Relaxed structures: SrZrO3/BiScO3 on LaInO3(001)

Each layer is strained to the substrate's lattice, and an alloy is one ordered cell. In a superlattice, the layers' middles were held while the interfaces relaxed.

A superlattice of the two layers (Bi11O72Sc11Sr13Zr13), relaxed in r2SCAN:
120
Lattice="5.839 0 0 0 5.839 0 0 0 48.2833" pbc="T T T"
O 4.05 1.148 0.422
O 4.702 4.027 0.392
Bi 5.781 2.706 1.949
O 0.69 0.203 1.985
O 2.244 3.081 1.989
Bi 2.947 5.685 1.952
O 4.019 1.126 3.479
O 4.759 4.024 3.498
Sc 2.923 2.929 3.948
Sc 0.009 5.831 3.934
O 1.087 1.801 4.386
O 1.846 4.726 4.378
Bi 2.891 0.193 5.916
O 3.616 2.721 5.915
Bi 0.031 3.105 5.905
O 5.143 5.649 5.912
O 1.084 1.804 7.445
O 1.836 4.723 7.445
Sc 0 0 7.882
Sc 2.92 2.92 7.882
O 4.003 1.116 8.32
O 4.755 4.035 8.32
O 0.693 0.192 9.853
Bi 5.81 2.728 9.853
O 2.227 3.111 9.853
Bi 2.948 5.647 9.853
O 4.003 1.116 11.386
O 4.755 4.035 11.386
Sc 0 0 11.824
Sc 2.92 2.92 11.824
O 1.084 1.804 12.262
O 1.836 4.723 12.262
Bi 2.891 0.192 13.794
O 3.612 2.728 13.794
Bi 0.029 3.111 13.794
O 5.146 5.647 13.794
O 1.049 1.821 15.347
O 1.818 4.722 15.318
Sc 2.942 2.947 15.766
Sc 5.83 5.816 15.753
O 3.979 1.104 16.199
O 4.735 4.054 16.223
O 0.687 0.256 17.714
Bi 0.054 2.659 17.745
O 2.246 3.051 17.715
Bi 2.955 5.701 17.729
O 3.975 1.067 19.289
O 4.791 3.945 19.45
Sc 0.02 0.023 19.72
Sc 2.859 2.918 19.727
O 1.077 1.786 20.062
O 1.643 4.581 20.123
Bi 5.795 3.292 21.456
Sr 2.869 0.207 21.732
O 3.505 2.79 21.69
O 5.345 5.604 21.703
O 1.324 1.619 23.384
O 1.664 4.579 23.433
Zr 2.923 2.934 23.744
Zr 0.002 0.02 23.756
O 4.222 1.295 24.09
O 4.535 4.237 24.127
O 0.459 0.113 25.784
Sr 5.797 2.772 25.77
O 2.473 3.004 25.779
Sr 2.967 5.685 25.78
O 4.201 1.278 27.503
O 4.567 4.196 27.498
Zr 0.005 0.006 27.827
Zr 2.922 2.922 27.824
O 1.28 1.647 28.163
O 1.649 4.567 28.15
Sr 2.885 0.167 29.866
O 3.366 2.816 29.869
Sr 0.038 3.087 29.865
O 5.396 5.733 29.869
O 1.268 1.653 31.585
O 1.651 4.572 31.585
Zr 0 0 31.91
Zr 2.92 2.92 31.91
O 4.188 1.267 32.235
O 4.571 4.186 32.235
O 0.442 0.106 33.957
Sr 5.802 2.753 33.957
O 2.477 3.025 33.957
Sr 2.956 5.672 33.957
O 4.188 1.267 35.678
O 4.571 4.186 35.678
Zr 0 0 36.003
Zr 2.92 2.92 36.003
O 1.268 1.653 36.329
O 1.651 4.572 36.329
Sr 2.883 0.167 38.05
O 3.362 2.814 38.05
Sr 0.037 3.086 38.05
O 5.397 5.733 38.05
O 1.267 1.655 39.773
O 1.651 4.574 39.774
Zr 5.838 0.001 40.1
Zr 2.92 2.921 40.09
O 4.186 1.269 40.421
O 4.568 4.187 40.421
O 0.435 0.107 42.145
Sr 5.8 2.755 42.14
O 2.476 3.024 42.141
Sr 2.95 5.679 42.137
O 4.183 1.271 43.862
O 4.565 4.189 43.863
Zr 5.832 0.01 44.207
Zr 2.915 2.928 44.171
O 1.268 1.659 44.509
O 1.651 4.573 44.508
Sr 2.89 0.19 46.199
O 3.381 2.792 46.24
Sr 0.026 3.124 46.21
O 5.384 5.714 46.238
O 1.218 1.712 47.905
O 1.744 4.622 47.907
Zr 2.855 2.923 48.228
Sc 0.052 5.827 48.228
